Relaxed structures: I4/mmm ZrAl3(001) on Ia-3 In2O3(110)

9 cells of ZrAl3(001) on 2 of In2O3(110), with [2-10] along [1-1-1]; the film is strained by +3.8% and −2.2% in the plane and −0.4% along its normal. The learned potential PET-MAD placed the film on the substrate, for up to three pairs of terminations. DFT then relaxed up to 6 Å on each side of the interface, with the rest of the substrate held and the rest of the film rigid, and the same atoms of each slab alone.

The interface (108 Al, 96 In, 144 O and 36 Zr atoms), relaxed in r2SCAN+rVV10:
384
Lattice="8.7904 0 0 2.9301 16.5754 0 0 0 50.4" pbc="T T F"
O 5.238 4.043 6.648
O 2.308 12.331 6.648
O 7.971 2.082 6.706
O 5.041 10.369 6.706
O 3.271 1.745 6.878
In 1.256 2.319 6.946
O 2.666 6.654 6.877
O 9.131 10.033 6.878
In 7.116 10.606 6.946
O 8.526 14.941 6.877
In 7.335 4.167 7.068
In 10.249 8.286 7.06
In 4.405 12.454 7.068
In 7.319 16.573 7.06
O 9.505 4.318 7.16
In 4.649 6.015 7.237
O 6.776 6.248 7.18
O 6.575 12.606 7.16
In 10.509 14.303 7.237
O 3.846 14.536 7.18
In 4.574 2.972 8.389
In 10.434 11.259 8.389
O 5.415 0.959 8.633
In 1.667 5.467 8.65
O 9.209 7.234 8.574
O 2.485 9.247 8.633
In 7.527 13.754 8.65
O 6.278 15.522 8.574
O 0.979 1.196 8.669
In 7.533 1.316 8.723
O 6.839 9.484 8.669
In 4.603 9.604 8.723
O 3.728 4.884 8.879
O 4.901 7.501 8.873
O 9.589 13.172 8.879
O 10.761 15.788 8.873
O 6.699 3.355 8.955
In 7.112 7.342 8.97
O 3.769 11.643 8.955
In 4.182 15.63 8.97
O 3.621 2.295 10.229
O 0.862 4.142 10.169
O 9.481 10.582 10.229
O 6.722 12.43 10.169
In 4.191 0.141 10.306
In 10.051 8.429 10.306
O 6.532 5.861 10.473
In 4.378 6.213 10.533
O 3.602 14.149 10.473
In 10.238 14.5 10.533
In 1.471 2.06 10.567
O 2.234 6.554 10.568
In 7.332 10.348 10.567
O 8.094 14.841 10.568
O 8.112 1.843 10.801
In 7.536 3.996 10.782
O 5.182 10.131 10.801
In 4.606 12.284 10.782
O 7.958 8.263 10.854
O 5.028 16.551 10.854
In 1.661 5.041 12.074
In 7.522 13.329 12.074
O 5.007 0.755 12.155
O 3.887 4.938 12.215
O 5.007 7.531 12.151
O 2.077 9.043 12.155
O 9.748 13.225 12.215
O 10.867 15.818 12.151
In 4.199 2.83 12.315
In 7.129 6.974 12.315
In 10.059 11.118 12.315
In 4.199 15.262 12.315
O 6.29 3.239 12.415
O 3.36 11.527 12.415
O 1.973 2.9 12.475
O 8.361 5.159 12.478
O 7.833 11.188 12.475
O 5.431 13.447 12.478
In 7.129 1.175 12.555
In 4.199 9.463 12.555
O 1.973 6.181 13.85
O 8.1 8.175 13.786
O 7.833 14.469 13.85
O 5.17 16.462 13.786
In 4.199 6.355 13.868
In 10.059 14.642 13.868
O 8.361 2.224 14.045
O 5.431 10.512 14.045
In 4.395 0 14.109
In 7.325 4.144 14.109
In 1.465 8.288 14.109
In 4.395 12.431 14.109
O 6.29 6.064 14.173
O 3.36 14.351 14.173
In 1.661 1.933 14.35
In 7.522 10.221 14.35
O 6.55 0.113 14.432
O 3.887 2.107 14.369
O 3.62 8.401 14.432
O 9.748 10.394 14.369
O 6.29 3.129 15.74
O 3.887 5.387 15.744
In 7.522 7.113 15.663
O 3.36 11.416 15.74
O 9.748 13.675 15.744
In 4.592 15.4 15.663
O 8.361 5.049 15.804
O 5.431 13.336 15.804
In 7.522 1.314 15.903
In 1.661 5.458 15.903
In 4.592 9.601 15.903
In 7.522 13.745 15.903
O 1.973 3.35 16.003
O 7.833 11.638 16.003
O 0.853 0.757 16.067
In 4.199 3.247 16.144
O 9.644 7.533 16.063
O 6.713 9.045 16.067
In 10.059 11.534 16.144
O 6.713 15.82 16.063
O 6.55 6.439 17.438
O 3.783 8.286 17.375
O 3.62 14.727 17.438
O 9.644 16.573 17.375
In 7.129 4.283 17.457
In 4.199 12.57 17.457
O 3.62 1.735 17.634
O 9.481 10.023 17.634
In 1.465 2.072 17.698
In 4.395 6.216 17.698
In 7.325 10.36 17.698
In 10.256 14.503 17.698
O 8.1 2.408 17.762
O 5.17 10.696 17.762
In 1.661 8.149 17.939
In 7.522 16.436 17.939
O 5.007 4.146 18.021
O 2.24 5.992 17.957
O 10.867 12.434 18.021
O 8.1 14.28 17.957
In 7.522 0.897 19.251
O 2.077 3.387 19.329
O 7.937 4.899 19.332
In 4.592 9.185 19.251
O 7.937 11.675 19.329
O 5.007 13.186 19.332
O 0.957 0.794 19.392
O 6.818 9.082 19.392
In 4.199 2.83 19.492
In 7.129 6.974 19.492
In 10.059 11.118 19.492
In 4.199 15.262 19.492
O 9.22 7.383 19.592
O 6.29 15.671 19.592
O 5.431 1.015 19.656
In 1.269 5.319 19.733
O 4.903 7.044 19.652
O 2.501 9.303 19.656
In 7.129 13.606 19.733
O 10.763 15.332 19.652
O 7.833 2.037 21.027
In 1.269 2.211 21.046
O 5.17 4.031 20.963
O 4.903 10.325 21.027
In 7.129 10.499 21.046
O 2.24 12.319 20.963
O 2.501 6.368 21.223
O 8.361 14.655 21.223
In 4.395 0 21.287
In 7.325 4.144 21.287
In 1.465 8.288 21.287
In 4.395 12.431 21.287
O 3.36 1.92 21.35
O 9.22 10.208 21.35
In 4.592 6.077 21.527
O 6.818 6.25 21.546
In 10.452 14.364 21.527
O 3.887 14.538 21.546
O 9.481 4.257 21.61
O 6.551 12.545 21.61
In 4.524 2.938 22.821
In 10.498 11.278 22.845
O 0.864 1.229 22.925
O 9.303 7.246 22.908
O 2.56 9.234 22.92
O 6.897 9.595 22.931
O 5.343 0.901 23.045
In 7.437 1.261 23.027
O 6.265 15.54 23.006
In 1.666 5.412 23.052
In 4.652 9.636 23.076
In 7.527 13.743 23.116
O 6.615 3.364 23.165
O 3.772 4.867 23.195
O 4.927 7.511 23.165
In 7.204 7.5 23.197
O 3.861 11.712 23.335
O 9.63 13.175 23.296
In 4.149 15.646 23.349
O 10.737 15.738 23.267
O 9.397 4.168 24.47
In 10.241 8.369 24.512
O 3.395 2.363 24.615
In 4.094 0.171 24.694
In 4.529 6.082 24.735
O 6.763 6.091 24.707
O 9.675 10.589 24.738
In 1.25 2.115 24.829
O 6.86 12.461 24.817
In 7.524 10.424 24.913
In 7.256 4.054 24.991
O 2.344 6.374 24.985
O 3.587 14.168 24.961
In 10.253 14.411 25.009
O 8.153 14.922 25.006
O 7.827 1.93 25.146
O 8.166 8.404 25.07
O 5.384 10.081 25.061
O 1.939 0.093 25.227
In 4.697 12.324 25.252
O 5.314 4.388 26.053
In 1.107 5.168 26.338
O 2.451 8.787 26.287
In 7.664 7.044 26.514
O 4.835 0.916 26.557
In 3.869 2.877 26.638
O 4.619 7.091 26.558
In 7.634 13.601 26.586
In 10.523 10.835 26.692
O 9.739 12.892 26.671
In 4.076 15.455 26.734
O 10.683 15.792 26.725
O 1.457 3.064 26.814
In 6.909 1.148 26.858
In 5.159 9.233 26.897
O 3.805 11.334 26.924
O 5.481 13.804 26.854
O 7.31 10.256 27.325
Zr 2.799 7.38 27.674
O 3.315 5.284 27.801
Zr 5.482 5.562 27.911
O 7.322 4.473 28.253
Al 6.774 11.374 28.707
Zr 0.989 2.995 28.811
Zr 9.351 12.536 28.875
Zr 5.769 14.132 28.91
Zr 4.506 1.324 29.041
Al 8.499 5.742 29.036
Zr 7.63 8.664 29
Zr 3.974 10.71 29.015
Zr 10.965 16.039 29.021
Al 1.899 0.336 29.119
Al 6.969 2.789 29.069
Al 3.483 4.107 29.223
Al 10.22 9.664 29.245
Al 8.329 15.182 29.167
Al 3.124 13.414 29.271
Al 4.988 7.934 29.374
Al 1.673 4.993 30.988
Al 4.294 5.899 31.041
Al 6.862 6.743 31.03
Al 9.491 7.67 30.986
Al 5.889 9.711 31.048
Al 8.444 10.632 31.013
Al 6.272 0.476 31.074
Al 8.842 1.352 31.053
Al 2.688 2.223 31.084
Al 5.302 3.238 31.097
Al 3.224 8.724 31.108
Al 2.273 11.533 31.113
Al 4.938 12.421 31.089
Al 7.531 13.303 31.058
Al 10.12 14.275 31.119
Al 3.974 15.175 31.122
Al 6.583 16.053 31.103
Al 7.926 4.068 31.198
Zr 4.463 1.337 33.125
Zr 0.914 3.14 33.138
Zr 2.458 6.858 33.089
Zr 7.683 8.7 33.057
Zr 4.109 10.574 33.11
Zr 9.309 12.401 33.115
Zr 5.754 14.232 33.127
Zr 10.957 16.097 33.128
Al 3.489 4.114 33.202
Zr 6.092 5.02 33.161
Al 8.683 5.929 33.241
Al 5.073 7.78 33.17
Al 10.287 9.626 33.245
Al 8.354 15.163 33.244
Al 1.856 0.404 33.264
Al 7.073 2.268 33.284
Al 6.716 11.471 33.267
Al 3.134 13.328 33.253
Al 6.236 0.42 35.363
Al 8.844 1.343 35.362
Al 2.655 2.261 35.363
Al 5.262 3.184 35.362
Al 7.864 4.103 35.363
Al 1.681 5.026 35.362
Al 4.283 5.945 35.363
Al 6.89 6.868 35.362
Al 9.492 7.787 35.363
Al 3.309 8.709 35.362
Al 5.911 9.628 35.363
Al 8.518 10.551 35.362
Al 2.329 11.47 35.363
Al 4.937 12.393 35.362
Al 7.539 13.312 35.363
Al 10.146 14.235 35.362
Al 3.957 15.153 35.363
Al 6.565 16.076 35.362
Al 4.444 1.34 37.491
Al 0.863 3.182 37.491
Al 6.072 5.023 37.491
Al 2.491 6.865 37.491
Al 7.7 8.707 37.491
Al 4.119 10.549 37.491
Al 9.328 12.39 37.491
Al 5.747 14.232 37.491
Al 10.956 16.074 37.491
Zr 1.841 0.419 37.612
Zr 7.05 2.26 37.612
Zr 3.469 4.102 37.612
Zr 8.678 5.944 37.612
Zr 5.096 7.785 37.612
Zr 10.306 9.627 37.612
Zr 6.724 11.469 37.612
Zr 3.143 13.311 37.612
Zr 8.352 15.152 37.612
Al 6.229 0.419 39.617
Al 8.838 1.34 39.617
Al 2.648 2.261 39.617
Al 5.256 3.182 39.617
Al 7.857 4.103 39.617
Al 1.675 5.023 39.617
Al 4.276 5.945 39.617
Al 6.884 6.865 39.617
Al 9.485 7.786 39.617
Al 3.303 8.707 39.617
Al 5.904 9.628 39.617
Al 8.512 10.548 39.617
Al 2.322 11.47 39.617
Al 4.931 12.39 39.617
Al 7.532 13.311 39.617
Al 10.14 14.232 39.617
Al 3.95 15.153 39.617
Al 6.559 16.073 39.617
Zr 1.837 0.418 41.636
Zr 7.046 2.259 41.636
Zr 3.465 4.101 41.636
Zr 8.674 5.943 41.636
Zr 5.093 7.784 41.636
Zr 10.302 9.626 41.636
Zr 6.721 11.468 41.636
Zr 3.14 13.31 41.636
Zr 8.349 15.151 41.636
Al 4.44 1.34 41.744
Al 0.859 3.181 41.744
Al 6.068 5.023 41.744
Al 2.486 6.865 41.744
Al 7.695 8.707 41.744
Al 4.114 10.548 41.744
Al 9.323 12.39 41.744
Al 5.742 14.232 41.744
Al 10.951 16.073 41.744
Al 6.235 0.418 43.823
Al 8.835 1.342 43.825
Al 2.653 2.26 43.823
Al 5.254 3.184 43.825
Al 7.862 4.101 43.823
Al 1.673 5.026 43.825
Al 4.281 5.943 43.823
Al 6.882 6.867 43.825
Al 9.49 7.785 43.823
Al 3.301 8.709 43.825
Al 5.909 9.626 43.823
Al 8.51 10.551 43.825
Al 2.328 11.468 43.823
Al 4.928 12.392 43.825
Al 7.537 13.31 43.823
Al 10.138 14.234 43.825
Al 3.956 15.152 43.823
Al 6.556 16.076 43.825

The strained slab of I4/mmm ZrAl3(001) alone (108 Al and 36 Zr atoms), relaxed in r2SCAN+rVV10:
144
Lattice="8.7904 0 0 2.9301 16.5754 0 0 0 28" pbc="T T F"
Al 1.839 0.426 6.542
Al 7.048 2.267 6.543
Al 3.467 4.109 6.543
Al 8.676 5.951 6.543
Al 5.095 7.793 6.543
Al 10.304 9.634 6.544
Al 6.723 11.476 6.543
Al 3.142 13.318 6.542
Al 8.351 15.159 6.543
Zr 4.444 1.347 6.729
Zr 0.862 3.188 6.729
Zr 6.071 5.03 6.729
Zr 2.49 6.872 6.729
Zr 7.699 8.713 6.729
Zr 4.118 10.555 6.729
Zr 9.327 12.397 6.729
Zr 5.746 14.239 6.729
Zr 10.955 16.08 6.729
Al 6.234 0.426 8.677
Al 8.839 1.347 8.677
Al 2.653 2.267 8.677
Al 5.257 3.189 8.678
Al 7.862 4.109 8.677
Al 1.676 5.03 8.677
Al 4.281 5.951 8.677
Al 6.885 6.872 8.677
Al 9.49 7.793 8.677
Al 3.304 8.714 8.677
Al 5.909 9.634 8.677
Al 8.513 10.556 8.677
Al 2.328 11.476 8.677
Al 4.932 12.397 8.677
Al 7.537 13.318 8.677
Al 10.141 14.239 8.677
Al 3.955 15.159 8.677
Al 6.56 16.081 8.677
Zr 4.444 1.347 10.701
Zr 0.863 3.189 10.701
Zr 6.072 5.031 10.701
Zr 2.49 6.872 10.701
Zr 7.7 8.714 10.701
Zr 4.118 10.556 10.701
Zr 9.328 12.398 10.701
Zr 5.746 14.239 10.701
Zr 10.955 16.081 10.701
Al 1.84 0.426 10.843
Al 7.049 2.268 10.843
Al 3.467 4.11 10.843
Al 8.677 5.951 10.843
Al 5.095 7.793 10.843
Al 10.304 9.635 10.843
Al 6.723 11.476 10.843
Al 3.142 13.318 10.843
Al 8.351 15.16 10.843
Al 6.234 0.427 12.962
Al 8.842 1.35 12.961
Al 2.653 2.269 12.962
Al 5.26 3.192 12.961
Al 7.862 4.111 12.962
Al 1.679 5.033 12.961
Al 4.281 5.952 12.962
Al 6.888 6.875 12.961
Al 9.49 7.794 12.962
Al 3.307 8.717 12.961
Al 5.909 9.636 12.962
Al 8.516 10.559 12.961
Al 2.327 11.477 12.962
Al 4.935 12.4 12.961
Al 7.537 13.319 12.962
Al 10.144 14.242 12.961
Al 3.955 15.161 12.962
Al 6.563 16.084 12.961
Al 4.442 1.347 15.089
Al 0.861 3.189 15.089
Al 6.07 5.031 15.089
Al 2.489 6.872 15.089
Al 7.698 8.714 15.089
Al 4.117 10.556 15.089
Al 9.326 12.398 15.089
Al 5.745 14.239 15.089
Al 10.954 16.081 15.089
Zr 1.839 0.426 15.21
Zr 7.048 2.268 15.21
Zr 3.466 4.109 15.21
Zr 8.676 5.951 15.21
Zr 5.094 7.793 15.21
Zr 10.304 9.635 15.21
Zr 6.722 11.476 15.21
Zr 3.141 13.318 15.21
Zr 8.35 15.16 15.21
Al 6.227 0.427 17.216
Al 8.836 1.347 17.215
Al 2.646 2.269 17.216
Al 5.254 3.189 17.215
Al 7.855 4.11 17.216
Al 1.673 5.031 17.215
Al 4.274 5.952 17.216
Al 6.882 6.872 17.215
Al 9.483 7.794 17.216
Al 3.301 8.714 17.215
Al 5.902 9.635 17.216
Al 8.51 10.556 17.215
Al 2.321 11.477 17.216
Al 4.929 12.397 17.215
Al 7.53 13.319 17.216
Al 10.138 14.239 17.215
Al 3.948 15.161 17.216
Al 6.557 16.081 17.215
Zr 1.835 0.425 19.234
Zr 7.044 2.267 19.234
Zr 3.463 4.108 19.234
Zr 8.672 5.95 19.234
Zr 5.091 7.792 19.234
Zr 10.3 9.634 19.234
Zr 6.719 11.475 19.234
Zr 3.138 13.317 19.234
Zr 8.347 15.159 19.234
Al 4.438 1.347 19.342
Al 0.857 3.189 19.342
Al 6.066 5.03 19.342
Al 2.484 6.872 19.342
Al 7.694 8.714 19.342
Al 4.112 10.556 19.342
Al 9.321 12.397 19.342
Al 5.74 14.239 19.342
Al 10.949 16.081 19.342
Al 6.233 0.425 21.421
Al 8.833 1.349 21.423
Al 2.651 2.267 21.421
Al 5.252 3.191 21.423
Al 7.86 4.109 21.421
Al 1.671 5.033 21.423
Al 4.279 5.95 21.421
Al 6.88 6.875 21.423
Al 9.488 7.792 21.421
Al 3.299 8.716 21.423
Al 5.907 9.634 21.421
Al 8.508 10.558 21.423
Al 2.326 11.476 21.421
Al 4.926 12.4 21.423
Al 7.535 13.317 21.421
Al 10.136 14.241 21.423
Al 3.954 15.159 21.421
Al 6.554 16.083 21.423
